Relaxed point defects in BaAl2O4 (P6322)

Each is one defect in a periodic cell, named by the atoms that it adds and removes. Nearby atoms may have rearranged, and its site needn't be the most stable one. Unless it was free, the lattice is the bulk crystal's, which may come from another functional.

One interstitial Cu atom (Al16Ba8CuO32), relaxed in r2SCAN with the lattice free:
57
Lattice="-0.0383 0.0108 -8.795 -5.2691 -9.0439 -0.011 -5.2771 9.0485 -0.0332" pbc="T T T"
O -9.596 -1.647 -8.744
O -7.178 0.023 -8.686
O -4.386 1.57 -8.724
O -4.596 4.493 -8.678
O -6.999 6.134 -8.686
O -1.776 2.753 -8.519
O -4.386 -1.769 -8.395
Al -7.869 -1.558 -8.373
O -9.552 1.645 -8.443
Al -2.659 -1.468 -8.278
Al -5.394 2.95 -8.335
Al -5.344 -6.026 -8.215
Ba -2.72 -4.577 -6.615
O -7.692 -1.814 -6.645
O -2.426 -1.066 -6.595
Ba -10.5 -0.032 -6.582
O -5.696 2.841 -6.617
Ba -2.692 4.469 -6.611
O -5.335 -5.565 -6.509
Ba -5.306 -0.042 -6.537
Al -7.867 -1.601 -4.912
Al -2.616 -1.413 -4.894
Al -5.399 2.985 -4.902
Al -5.273 -5.985 -4.795
O -3.615 -2.855 -4.732
O -8.619 -0.044 -4.629
O -3.662 2.896 -4.637
O -1.036 1.643 -4.541
O -8.833 2.822 -4.51
O -6.056 4.545 -4.443
O -3.623 6.117 -4.388
O -0.972 -1.613 -4.304
O -6.255 -1.652 -4.248
O -3.419 -0.003 -4.229
O -6.233 1.642 -4.149
Al -2.705 1.58 -3.965
O -5.887 -4.541 -3.949
Al -5.131 -2.93 -3.851
Al -7.962 1.42 -3.914
Al -5.303 6.033 -3.915
Ba -7.766 4.558 -2.253
O -4.668 -2.657 -2.184
Ba -0.072 0 -2.22
O -8.187 1.212 -2.187
O -2.798 1.843 -2.23
Ba -2.857 4.555 -2.202
O -5.303 5.959 -2.154
Cu -5.299 -5.595 -2.093
Ba -5.276 0.051 -2.14
Al -5.187 -2.984 -0.541
Al -7.966 1.454 -0.464
Al -2.692 1.51 -0.508
O -6.933 -2.858 -0.377
O -2.02 -0.105 -0.384
Al -5.284 6.012 -0.392
O -6.935 2.876 -0.301
O -4.62 -4.633 -0.249

One interstitial Cu atom (Al16Ba8CuO32, charge +1), loosely relaxed in r2SCAN:
57
Lattice="-5.2034 0 8.8947 -5.2034 0 -8.8947 -5.2034 -9.0126 0" pbc="T T T"
O -9.094 -7.263 -8.361
Ba -7.704 -4.142 -6.738
Ba -5.172 -0.075 -6.585
O -8.759 -6.394 -4.979
Al -10.521 -6.114 -4.985
Al -7.721 -1.481 -4.925
O -5.917 -4.503 -4.534
O -8.659 -2.908 -4.542
O -6.068 -1.648 -4.39
O -3.314 -0.12 -4.3
O -11.422 -7.372 -4.158
Al -5.101 -3.054 -3.976
Al -7.93 -7.539 -3.905
Ba -7.647 -4.492 -2.286
O -8.374 -7.23 -2.235
O -5.021 -3.137 -2.208
Ba -5.209 -0.056 -2.223
O -10.145 -3.165 -2.141
Al -12.991 -7.469 -0.653
Al -7.811 -7.411 -0.559
O -11.791 -6.217 -0.524
O -6.568 -6.187 -0.447
Al -10.374 -3.024 -0.39
Al -5.162 -3.025 -0.441
O -7.136 -0.049 -0.372
O -7.09 -8.98 -0.281
O -6.886 -2.901 -0.087
O -9.495 -1.605 0.147
O -4.297 -1.582 0.075
O -4.455 -4.451 0.302
Al -7.765 -1.467 0.441
Al -2.581 -1.406 0.399
O -9.203 -7.25 0.48
O -9.864 -4.434 0.519
Al -10.47 -6.071 0.587
Al -5.177 -6.021 0.58
Cu -13.091 -7.052 2.088
O -11.183 -6.385 2.231
O -5.758 -6.254 2.217
Ba -7.774 -4.48 2.197
O -2.441 -1.361 2.185
O -7.579 -1.32 2.2
Ba -5.044 -0.064 2.304
Al -10.593 -6.109 3.928
O -8.854 -6.282 3.974
Al -7.703 -1.523 3.956
O -8.671 -2.947 4.304
O -5.836 -4.543 4.449
O -3.337 -0.066 4.532
O -6.076 -1.689 4.581
O -11.403 -7.382 4.806
Al -7.966 -7.472 4.917
Al -5.079 -3.071 4.988
O -8.414 -7.245 6.618
Ba -7.682 -4.482 6.602
Ba -5.199 -0.103 6.687
O -6.905 -2.82 8.746

One interstitial Cu atom (Al16Ba8CuO32, charge +3), loosely relaxed in r2SCAN:
57
Lattice="-5.2034 0 8.8947 -5.2034 0 -8.8947 -5.2034 -9.0126 0" pbc="T T T"
O -9.002 -7.21 -8.032
Ba -7.791 -4.503 -6.639
Ba -10.968 -8.967 -6.496
O -8.442 -8.8 -5.235
Al -10.593 -6.001 -4.839
Al -7.832 -1.577 -4.815
O -8.859 -6.096 -4.544
O -5.927 -4.446 -4.513
O -8.74 -2.967 -4.35
O -6.167 -1.577 -4.278
Al -7.879 -7.466 -4.122
O -11.407 -7.327 -4.013
Al -5.157 -2.976 -3.975
O -8.026 -7.946 -2.434
Ba -7.794 -4.561 -2.289
O -4.905 -3.097 -2.24
O -10.47 -2.936 -2.183
Ba -5.273 -0.056 -2.095
Al -7.758 -7.685 -0.667
Al -13.051 -7.3 -0.5
O -6.505 -6.477 -0.461
Al -5.139 -3.082 -0.498
O -11.878 -6.074 -0.365
Al -10.421 -3.017 -0.434
O -6.88 -2.877 -0.326
O -9.34 -7.368 -0.019
O -9.531 -4.467 0.007
O -1.893 -0.141 0.003
O -12.465 -8.898 0.072
O -12.101 -3.022 0.07
O -9.527 -1.604 0.146
O -4.332 -1.642 0.08
O -4.546 -4.536 0.274
Al -7.818 -1.605 0.29
Al -10.318 -5.978 0.397
Al -2.637 -1.633 0.522
Al -5.249 -6.071 0.68
Cu -13.221 -8.604 1.796
O -7.39 -1.35 2.031
O -10.52 -6.046 2.146
Ba -10.041 -8.921 2.267
O -5.817 -6.214 2.333
Ba -7.927 -4.536 2.269
O -2.631 -1.593 2.301
Al -7.7 -1.443 3.803
Al -10.447 -5.981 3.91
O -8.782 -2.707 4.19
O -8.748 -6.116 4.319
O -6.038 -4.423 4.431
O -11.381 -7.341 4.467
O -6.111 -1.537 4.451
O -3.309 -0.01 4.476
Al -5.223 -2.981 4.965
Al -7.943 -7.478 5.064
Ba -7.725 -4.436 6.606
Ba -5.333 -0.057 6.631
O -8.383 -7.437 6.778

One interstitial Cu atom (Al16Ba8CuO32, charge +2, atomic moments summing to 1 μB), loosely relaxed in r2SCAN:
57
Lattice="-5.2034 0 8.8947 -5.2034 0 -8.8947 -5.2034 -9.0126 0" pbc="T T T"
O -9.195 -7.337 -8.346
Ba -7.654 -4.008 -6.743
Ba -5.115 -0.098 -6.518
O -8.706 -6.575 -5.296
Al -10.484 -6.159 -5.072
Al -7.681 -1.435 -4.92
O -5.905 -4.497 -4.492
O -8.622 -2.866 -4.55
O -6.035 -1.653 -4.386
O -11.343 -7.414 -4.198
O -3.273 -0.152 -4.249
Al -7.928 -7.539 -3.963
Al -5.076 -3.054 -3.944
O -8.484 -7.079 -2.36
Ba -7.624 -4.429 -2.271
O -4.994 -3.115 -2.17
Ba -5.151 -0.108 -2.202
O -10.151 -3.172 -2.142
Al -13.085 -7.549 -0.653
Al -7.895 -7.37 -0.691
O -7.238 -8.977 -0.499
O -6.619 -6.194 -0.502
Al -5.158 -3.055 -0.398
Al -10.383 -3.008 -0.393
O -7.151 -0.071 -0.364
O -1.709 -2.778 -0.163
O -12.104 -6.246 0.006
O -6.885 -2.928 -0.049
O -9.493 -1.61 0.156
O -4.315 -1.623 0.166
O -9.31 -7.276 0.346
O -4.449 -4.503 0.308
Al -2.592 -1.355 0.37
O -9.942 -4.44 0.529
Al -7.765 -1.492 0.463
Al -5.254 -6.039 0.554
Al -10.485 -6.073 0.684
Cu -12.975 -6.857 1.821
O -5.845 -6.27 2.177
Ba -7.787 -4.452 2.231
O -7.591 -1.318 2.223
O -2.397 -1.286 2.171
O -11.146 -6.411 2.341
Ba -5.022 -0.103 2.345
O -8.817 -6.259 4.014
Al -10.556 -6.104 4.028
Al -7.676 -1.546 3.983
O -5.712 -4.595 4.432
O -8.633 -2.97 4.361
O -6.037 -1.717 4.561
O -3.31 -0.038 4.556
Al -7.888 -7.458 4.903
O -11.398 -7.372 4.871
Al -5.037 -3.091 4.977
O -8.29 -7.19 6.615
Ba -7.697 -4.45 6.616
Ba -5.211 -0.134 6.648

One O vacancy (Al16Ba8O31), relaxed in r2SCAN:
55
Lattice="-5.2034 0 8.8947 -5.2034 0 -8.8947 -5.2034 -9.0126 0" pbc="T T T"
Ba -10.46 -8.992 -6.687
Ba -7.867 -4.519 -6.642
Al -10.462 -6.002 -4.96
Al -7.824 -1.494 -4.879
O -8.576 -9.003 -4.603
O -11.374 -7.424 -4.516
O -8.78 -6.109 -4.466
O -8.79 -2.901 -4.485
O -5.979 -4.506 -4.427
O -6.165 -1.624 -4.371
Al -7.832 -7.518 -4.035
Al -5.153 -3.009 -4.022
O -7.85 -7.59 -2.282
Ba -7.863 -4.487 -2.274
O -4.866 -2.958 -2.296
Ba -5.146 -0.029 -2.308
O -10.376 -2.955 -2.182
O -12.719 -7.545 -2.11
Al -5.185 -2.94 -0.572
Al -7.839 -7.529 -0.529
Al -13.003 -7.695 -0.371
Al -10.43 -3.017 -0.431
O -6.912 -2.724 -0.331
O -6.928 -6.1 -0.072
O -9.516 -7.462 -0.033
O -9.743 -4.577 -0.045
O -4.533 -4.459 0.001
O -1.714 -2.916 0.043
O -1.861 -0.004 -0.02
O -4.311 -1.567 0.066
O -9.518 -1.669 0.192
O -12.129 -6.295 0.306
Al -5.245 -5.996 0.429
Al -7.781 -1.332 0.372
Al -2.624 -1.49 0.513
Al -10.405 -6.078 0.561
Ba -7.794 -4.416 2.107
O -7.459 -1.478 2.104
O -5.238 -5.999 2.183
Ba -10.333 -9.004 2.309
O -10.128 -6.007 2.291
O -2.591 -1.41 2.264
Al -7.775 -1.483 3.828
Al -10.366 -5.996 4.026
O -8.798 -2.872 4.103
O -11.364 -7.391 4.386
O -5.988 -4.507 4.48
O -6.183 -1.584 4.54
O -3.373 -0.01 4.574
O -8.785 -6.137 4.747
Al -5.249 -2.994 4.963
Al -7.781 -7.534 5.052
Ba -5.254 -0.01 6.679
Ba -7.795 -4.592 6.775
O -9.534 -7.371 8.76

One O vacancy (Al16Ba8O31, charge +2), relaxed in HSE06:
55
Lattice="-5.2034 0 8.8947 -5.2034 0 -8.8947 -5.2034 -9.0126 0" pbc="T T T"
O -9.441 -7.396 -8.77
Ba -7.619 -4.41 -6.681
Ba -5.194 -0.139 -6.667
Al -7.747 -1.497 -4.935
O -8.725 -6.223 -4.791
Al -10.395 -6.034 -4.666
O -11.377 -7.401 -4.574
O -8.703 -2.902 -4.516
O -5.954 -4.511 -4.397
O -6.129 -1.632 -4.267
O -3.315 -0.018 -4.251
Al -7.775 -7.477 -3.956
Al -5.179 -3.045 -3.843
O -10.46 -3.173 -2.355
O -13.009 -7.525 -2.224
O -7.839 -7.124 -2.232
Ba -7.804 -4.347 -2.218
O -5.127 -3.187 -2.081
Ba -5.197 -0.083 -2.12
Al -10.429 -3.038 -0.592
Al -12.971 -7.516 -0.474
Al -7.85 -7.472 -0.505
Al -5.212 -3.008 -0.336
O -9.482 -1.626 -0.161
O -1.896 -0.009 -0.211
O -9.514 -7.426 0.004
O -12.093 -6.082 -0.017
O -9.661 -4.507 -0.034
O -7.059 -0.005 0.046
O -6.905 -2.898 0.056
O -4.283 -1.612 0.119
Al -5.217 -6.028 0.214
O -6.891 -6.205 0.297
O -4.532 -4.494 0.357
Al -10.416 -6.005 0.474
Al -7.857 -1.496 0.49
Al -2.567 -1.482 0.45
Ba -10.407 -8.974 2.228
O -10.414 -5.947 2.228
Ba -7.994 -4.412 2.235
O -8.037 -1.491 2.245
O -2.352 -1.479 2.204
Al -10.405 -6.007 3.983
Al -7.835 -1.492 3.999
O -5.881 -4.499 4.125
O -6.122 -1.617 4.341
O -3.349 -0.012 4.407
O -11.305 -7.428 4.462
O -8.724 -6.087 4.461
O -8.715 -2.907 4.541
Al -5.187 -3.008 4.792
Al -7.846 -7.52 4.921
Ba -5.207 -0.088 6.574
Ba -7.797 -4.479 6.667
O -6.897 -2.899 8.797

One O vacancy (Al16Ba8O31, charge +1, atomic moments summing to 0.3 μB), relaxed in HSE06:
55
Lattice="-5.2034 0 8.8947 -5.2034 0 -8.8947 -5.2034 -9.0126 0" pbc="T T T"
O -9.463 -7.399 -8.777
Ba -7.65 -4.421 -6.678
Ba -5.195 -0.129 -6.665
Al -10.405 -6.043 -5.02
Al -7.756 -1.496 -4.932
O -8.715 -6.182 -4.742
O -11.354 -7.403 -4.556
O -8.703 -2.901 -4.505
O -5.942 -4.507 -4.407
O -6.126 -1.625 -4.295
O -3.318 -0.019 -4.281
Al -7.799 -7.47 -3.966
Al -5.178 -3.033 -3.854
O -10.453 -3.148 -2.338
O -13.013 -7.534 -2.222
O -7.835 -7.191 -2.229
Ba -7.802 -4.421 -2.218
O -5.133 -3.153 -2.102
Ba -5.198 -0.024 -2.148
Al -10.429 -3.03 -0.585
Al -13.005 -7.512 -0.466
Al -7.825 -7.467 -0.492
Al -5.209 -3.025 -0.354
O -1.891 -0.012 -0.18
O -9.485 -1.622 -0.134
O -12.267 -9.011 0.041
O -9.501 -7.424 0.007
O -12.09 -6.095 -0.018
O -9.673 -4.505 -0.025
O -6.906 -2.899 0.043
O -4.293 -1.612 0.109
O -6.9 -6.167 0.252
O -4.51 -4.493 0.322
Al -10.415 -6.011 0.475
Al -7.847 -1.496 0.485
Al -2.581 -1.488 0.453
Al -5.215 -6.04 0.57
Ba -10.408 -8.988 2.227
O -10.415 -5.965 2.228
Ba -7.962 -4.424 2.231
O -7.999 -1.489 2.241
O -2.386 -1.48 2.207
Al -10.405 -6.011 3.982
Al -7.821 -1.496 3.996
O -5.901 -4.497 4.148
O -6.113 -1.614 4.355
O -3.345 -0.004 4.41
O -11.317 -7.424 4.461
O -8.727 -6.098 4.462
O -8.714 -2.905 4.528
Al -5.19 -3.026 4.807
Al -7.814 -7.516 4.917
Ba -5.207 -0.031 6.599
Ba -7.799 -4.517 6.668
O -6.898 -2.898 8.807

One O vacancy (Al16Ba8O31), relaxed in HSE06:
55
Lattice="-5.2034 0 8.8947 -5.2034 0 -8.8947 -5.2034 -9.0126 0" pbc="T T T"
O -9.479 -7.392 -8.792
Ba -7.708 -4.451 -6.669
Ba -5.204 -0.105 -6.672
Al -10.407 -6.04 -5.228
Al -7.779 -1.492 -4.918
O -8.74 -6.138 -4.642
O -11.337 -7.392 -4.549
O -8.716 -2.894 -4.469
O -5.948 -4.505 -4.423
O -6.133 -1.617 -4.325
O -3.33 -0.016 -4.328
Al -7.823 -7.466 -3.975
Al -5.188 -3.025 -3.881
O -10.473 -3.132 -2.31
Ba -10.406 -8.991 -2.183
O -13.01 -7.515 -2.224
O -7.808 -7.292 -2.224
Ba -7.807 -4.485 -2.224
O -5.137 -3.132 -2.136
Al -10.425 -3.024 -0.565
Al -13.03 -7.5 -0.465
Al -7.79 -7.465 -0.473
Al -5.199 -3.049 -0.385
O -9.479 -1.617 -0.121
O -1.876 -0.015 -0.12
O -12.263 -9.002 0.017
O -9.479 -7.418 0.007
O -12.076 -6.102 -0.019
O -9.665 -4.505 -0.023
O -6.896 -2.893 0.02
O -4.295 -1.615 0.071
O -6.875 -6.135 0.192
O -4.488 -4.511 0.258
Al -10.405 -6.01 0.475
Al -7.832 -1.49 0.47
Al -2.594 -1.495 0.466
Al -5.207 -6.041 0.78
Ba -10.408 -9.001 2.224
O -10.409 -5.984 2.224
Ba -7.905 -4.451 2.223
O -7.935 -1.474 2.226
O -2.471 -1.474 2.221
Al -10.412 -6.011 3.973
Al -7.814 -1.497 3.981
O -5.923 -4.511 4.194
O -8.553 -9.003 4.431
O -11.337 -7.419 4.442
O -6.115 -1.616 4.377
O -8.739 -6.104 4.464
O -8.726 -2.9 4.491
Al -5.208 -3.049 4.834
Al -7.786 -7.501 4.911
Ba -10.411 -8.992 6.63
Ba -7.806 -4.536 6.671
O -6.887 -2.899 8.849

One interstitial F atom (Al16Ba8FO32, charge +1), loosely relaxed in r2SCAN:
57
Lattice="-5.2034 0 8.8947 -5.2034 0 -8.8947 -5.2034 -9.0126 0" pbc="T T T"
O -6.888 -2.92 -8.739
F -9.729 -6.697 -6.986
Ba -5.288 -0.311 -6.685
Ba -7.706 -4.457 -6.614
Al -10.301 -6.128 -5.238
O -11.502 -7.338 -5.106
Al -7.822 -1.484 -4.807
O -8.762 -6.175 -4.49
O -5.982 -4.538 -4.411
O -6.121 -1.643 -4.395
O -3.334 -0.047 -4.361
O -8.711 -2.877 -4.231
Al -7.801 -7.529 -3.948
Al -5.202 -3.057 -3.9
O -12.299 -7.354 -2.378
O -10.726 -3.134 -2.27
O -7.732 -7.426 -2.188
Ba -7.824 -4.537 -2.204
Ba -5.06 -0.11 -2.168
O -5.178 -3.129 -2.147
Al -12.842 -7.494 -0.705
Al -10.49 -3.054 -0.53
Al -7.781 -7.533 -0.429
Al -5.246 -3.049 -0.391
O -9.512 -1.647 -0.176
O -9.685 -4.536 -0.054
O -7.106 -0.029 -0.106
O -9.469 -7.428 0.017
O -6.941 -2.94 0
O -1.885 -0.069 0.001
O -12.113 -6.141 0.129
O -4.333 -1.629 0.064
O -6.788 -6.229 0.211
O -4.467 -4.505 0.2
Al -5.065 -6.119 0.259
Al -7.866 -1.512 0.409
Al -10.412 -6.033 0.507
Al -2.665 -1.53 0.564
Ba -10.453 -8.993 2.207
Ba -7.963 -4.473 2.171
O -7.973 -1.495 2.171
O -10.312 -5.99 2.258
O -2.682 -1.487 2.326
O -5.376 -4.506 2.86
Al -7.836 -1.529 3.925
Al -10.398 -6.034 4.011
O -5.882 -4.534 4.31
O -6.123 -1.641 4.288
O -11.352 -7.449 4.399
O -8.737 -2.93 4.468
O -8.524 -8.995 4.632
O -8.774 -6.116 4.635
Al -7.688 -7.468 4.863
Al -5.214 -2.964 4.929
Ba -5.293 -0.044 6.592
Ba -7.912 -4.56 6.768
O -9.382 -7.224 8.166

One interstitial F atom (Al16Ba8FO32, atomic moments summing to 0.9 μB), loosely relaxed in r2SCAN:
57
Lattice="-5.2034 0 8.8947 -5.2034 0 -8.8947 -5.2034 -9.0126 0" pbc="T T T"
O -6.884 -2.94 -8.679
F -9.622 -6.753 -7.094
Ba -7.78 -4.515 -6.622
Ba -5.289 -0.229 -6.643
O -11.532 -7.253 -5.155
Al -10.413 -5.92 -5.075
Al -7.861 -1.5 -4.814
O -8.807 -6.189 -4.48
O -6.01 -4.55 -4.435
O -6.152 -1.648 -4.422
O -3.346 -0.072 -4.313
O -8.744 -2.895 -4.232
Al -7.831 -7.528 -3.959
Al -5.231 -3.063 -3.939
O -12.264 -7.363 -2.405
O -7.716 -7.416 -2.201
Ba -7.857 -4.543 -2.219
O -5.207 -3.088 -2.188
O -10.666 -2.885 -2.183
Ba -5.07 -0.125 -2.157
Al -12.83 -7.502 -0.74
Al -10.477 -3.003 -0.459
Al -7.761 -7.543 -0.444
Al -5.25 -3.07 -0.428
O -7.091 -0.042 -0.153
O -9.687 -4.525 -0.068
O -9.451 -7.424 -0.005
O -6.94 -2.941 0
O -4.327 -1.659 0.04
O -9.519 -1.613 -0.018
O -1.896 -0.095 -0.031
O -12.089 -6.167 0.117
O -4.44 -4.537 0.064
O -6.758 -6.26 0.206
Al -5.025 -6.15 0.237
Al -7.841 -1.501 0.439
Al -10.391 -6.031 0.499
Al -2.668 -1.544 0.571
O -10.273 -6.006 2.249
Ba -7.867 -4.506 2.207
O -7.881 -1.409 2.19
Ba -5.253 -0.014 2.209
O -2.727 -1.459 2.324
O -5.271 -4.558 2.637
Al -7.827 -1.53 3.936
Al -10.418 -6.046 3.997
O -11.395 -7.459 4.34
O -6.13 -1.682 4.311
O -8.776 -2.927 4.404
O -8.515 -8.988 4.625
O -8.817 -6.13 4.662
Al -7.684 -7.45 4.846
O -5.99 -4.628 4.764
Al -5.261 -3.042 4.975
Ba -5.287 -0.072 6.562
Ba -7.847 -4.554 6.736
O -9.365 -7.243 8.096

N in place of one O atom (Al16Ba8NO31, charge -1), loosely relaxed in r2SCAN:
56
Lattice="-5.2034 0 8.8947 -5.2034 0 -8.8947 -5.2034 -9.0126 0" pbc="T T T"
Ba -10.419 -8.816 -6.663
Ba -7.904 -4.542 -6.675
Al -7.837 -1.525 -4.989
Al -10.384 -5.955 -4.882
O -8.505 -8.999 -4.667
O -6.114 -1.602 -4.72
O -5.935 -4.506 -4.533
O -11.301 -7.391 -4.386
O -8.69 -2.909 -4.351
O -8.717 -6.137 -4.291
Al -5.217 -2.972 -4.109
Al -7.787 -7.574 -3.95
O -5.345 -2.854 -2.376
Ba -10.433 -8.999 -2.285
O -7.82 -7.883 -2.229
O -13.031 -7.503 -2.232
Ba -7.802 -4.496 -2.233
O -10.201 -2.836 -2.072
Al -5.249 -2.974 -0.638
Al -7.831 -7.573 -0.507
Al -13.035 -7.495 -0.489
O -4.506 -4.51 -0.279
Al -10.378 -2.971 -0.344
O -6.893 -6.14 -0.17
O -4.288 -1.59 -0.173
O -9.524 -7.402 -0.101
O -6.922 -2.901 -0.13
O -12.305 -9.002 0.02
O -4.311 -7.393 -0.049
O -12.11 -6.089 -0.013
O -1.685 -2.892 0.005
O -9.674 -4.511 0.086
O -7.095 -9.001 0.189
O -9.494 -1.611 0.311
Al -5.232 -5.956 0.439
Al -10.432 -6.028 0.488
Al -7.765 -1.524 0.538
Al -2.667 -1.528 0.482
O -10.438 -6.185 2.22
N -5.214 -5.82 2.226
Ba -7.714 -4.538 2.219
O -7.416 -1.651 2.24
O -2.934 -1.644 2.197
Ba -5.189 0.001 2.222
Al -7.725 -1.527 3.949
Al -10.393 -6.028 3.952
O -8.513 -9.005 4.412
O -8.706 -6.092 4.421
O -8.716 -2.892 4.4
O -11.29 -7.396 4.568
O -6.121 -1.592 4.641
O -5.896 -4.509 4.746
Al -7.788 -7.496 4.92
Al -5.148 -2.972 5.089
Ba -10.393 -9 6.728
Ba -7.812 -4.502 6.662

N in place of one O atom (Al16Ba8NO31, charge +1, atomic moments summing to 1.4 μB), loosely relaxed in r2SCAN:
56
Lattice="-5.2034 0 8.8947 -5.2034 0 -8.8947 -5.2034 -9.0126 0" pbc="T T T"
O -6.863 -2.873 -8.694
Ba -5.278 -0.223 -6.685
Ba -7.648 -4.411 -6.588
Al -10.392 -6.037 -4.9
O -11.403 -7.435 -4.795
Al -7.86 -1.484 -4.833
O -6.138 -1.659 -4.524
O -8.747 -6.128 -4.401
O -5.972 -4.542 -4.405
O -3.361 -0.013 -4.426
O -8.752 -2.903 -4.314
Al -7.79 -7.529 -3.962
Al -5.222 -3.031 -3.943
O -10.718 -3.014 -2.273
O -7.732 -7.511 -2.212
O -12.427 -7.302 -2.238
Ba -7.83 -4.499 -2.203
O -5.284 -3.002 -2.199
Ba -5.125 -0.048 -2.225
Al -12.875 -7.491 -0.552
Al -7.807 -7.523 -0.463
Al -10.482 -3.012 -0.53
Al -5.242 -2.98 -0.456
O -9.488 -1.62 -0.182
O -9.7 -4.516 -0.101
O -9.491 -7.407 -0.009
O -4.451 -4.47 0.032
O -4.298 -1.586 -0.011
O -7.07 -0.03 -0.027
O -1.862 -0.008 0.043
O -6.861 -6.131 0.064
O -6.902 -2.929 0.067
Al -5.136 -6.047 0.221
O -12.119 -6.147 0.274
Al -7.862 -1.513 0.438
Al -10.39 -5.999 0.52
Al -2.656 -1.479 0.563
N -4.995 -6.118 2.106
Ba -10.46 -8.992 2.188
Ba -7.879 -4.444 2.216
O -8.023 -1.525 2.185
O -10.207 -5.911 2.263
O -2.776 -1.393 2.312
Al -7.853 -1.517 3.929
Al -10.372 -6.021 4.005
O -11.36 -7.425 4.338
O -5.949 -4.515 4.277
O -6.139 -1.623 4.27
O -8.735 -2.922 4.499
O -8.761 -6.134 4.651
O -3.313 -0.013 4.734
Al -5.271 -3.01 4.883
Al -7.723 -7.493 4.985
Ba -5.296 -0.078 6.614
Ba -7.847 -4.503 6.699
O -9.425 -7.351 8.46

N in place of one O atom (Al16Ba8NO31, atomic moments summing to 0.6 μB), loosely relaxed in r2SCAN:
56
Lattice="-5.2034 0 8.8947 -5.2034 0 -8.8947 -5.2034 -9.0126 0" pbc="T T T"
Ba -7.823 -4.495 -6.706
Ba -10.469 -8.977 -6.635
Al -7.781 -1.52 -4.983
O -8.469 -8.996 -4.855
Al -10.444 -5.949 -4.803
O -8.713 -6.115 -4.552
O -8.796 -2.895 -4.637
O -11.333 -7.392 -4.351
O -5.958 -4.476 -4.428
O -6.184 -1.603 -4.284
Al -7.854 -7.564 -4.066
Al -5.156 -2.985 -3.983
O -8.077 -7.759 -2.337
Ba -7.809 -4.51 -2.326
O -4.893 -2.994 -2.251
O -13.161 -7.573 -2.234
Ba -5.309 -0.044 -2.183
O -9.908 -2.678 -2.119
Al -7.895 -7.56 -0.605
Al -13.087 -7.525 -0.479
Al -5.165 -2.999 -0.519
Al -10.307 -2.956 -0.437
O -6.888 -6.156 -0.327
O -6.897 -2.854 -0.322
O -12.137 -6.116 -0.076
O -9.704 -4.559 -0.07
O -12.312 -8.997 0.039
O -7.073 -8.989 -0.023
O -9.516 -7.425 0.036
O -4.328 -7.409 0.077
O -4.497 -4.507 0.069
O -4.276 -1.619 0.1
Al -5.318 -6.008 0.427
Al -2.554 -1.518 0.437
Al -10.478 -6.029 0.458
O -9.446 -1.729 0.475
Al -7.701 -1.553 0.53
Ba -7.992 -4.457 2.128
Ba -10.348 -9.003 2.23
O -10.547 -6.002 2.213
O -7.203 -1.763 2.197
O -2.361 -1.588 2.176
N -5.545 -5.871 2.263
Al -7.699 -1.544 3.867
Al -10.441 -5.991 3.966
O -8.783 -2.872 4.19
O -8.536 -9.001 4.305
O -8.738 -6.101 4.381
O -11.33 -7.371 4.563
O -6.209 -1.596 4.762
Al -7.844 -7.513 4.91
O -5.831 -4.508 4.888
Al -5.127 -2.919 5.087
Ba -10.477 -8.942 6.693
Ba -7.826 -4.538 6.671
O -6.847 -2.864 8.672

N in place of one O atom (Al16Ba8NO31, charge +3, atomic moments summing to 1.5 μB), loosely relaxed in r2SCAN:
56
Lattice="-5.2034 0 8.8947 -5.2034 0 -8.8947 -5.2034 -9.0126 0" pbc="T T T"
Ba -10.166 -8.924 -6.685
Ba -7.851 -4.539 -6.642
Al -10.364 -6.029 -5.049
Al -7.795 -1.566 -4.913
O -11.341 -7.436 -4.685
O -6.063 -1.673 -4.669
O -3.199 -0.043 -4.582
O -8.715 -6.221 -4.507
O -8.656 -2.972 -4.357
Al -7.755 -7.561 -3.934
Al -5.095 -2.926 -3.931
O -5.813 -4.512 -3.841
Ba -10.343 -8.867 -2.618
O -12.73 -7.416 -2.268
Ba -8.089 -4.73 -2.271
O -8.017 -7.598 -2.185
O -10.47 -3.108 -2.218
O -4.812 -2.483 -2.2
Al -5.394 -3.285 -0.829
Al -12.99 -7.35 -0.58
Al -10.455 -3.088 -0.481
Al -7.855 -7.513 -0.43
O -6.972 -3.033 -0.285
O -4.443 -4.549 -0.221
O -6.837 -6.137 -0.101
N -7.02 -0.121 -0.082
O -1.734 -2.956 0.027
O -9.572 -1.646 0.022
O -5.799 -0.43 -0.026
O -1.857 -0.006 0.015
O -9.664 -4.515 0.097
O -12.062 -6.156 0.184
O -9.396 -7.347 0.375
Al -5.17 -6.055 0.361
Al -7.921 -1.817 0.469
Al -10.414 -5.962 0.716
Al -2.291 -1.489 0.659
O -5.067 -5.995 2.099
O -7.646 -1.627 2.137
O -2.93 -1.56 2.219
Ba -7.796 -4.71 2.26
O -10.568 -5.767 2.46
Ba -10.327 -8.814 2.605
Al -7.702 -1.599 3.893
Al -10.408 -5.906 4.205
O -8.669 -2.978 4.335
O -8.693 -6.15 4.427
O -5.884 -4.538 4.37
O -6.051 -1.627 4.453
O -3.27 -0.067 4.574
O -11.256 -7.369 4.686
Al -7.75 -7.522 4.886
Al -5.154 -3.046 4.922
Ba -7.74 -4.463 6.521
Ba -5.215 -0.075 6.704
O -9.442 -7.467 8.763
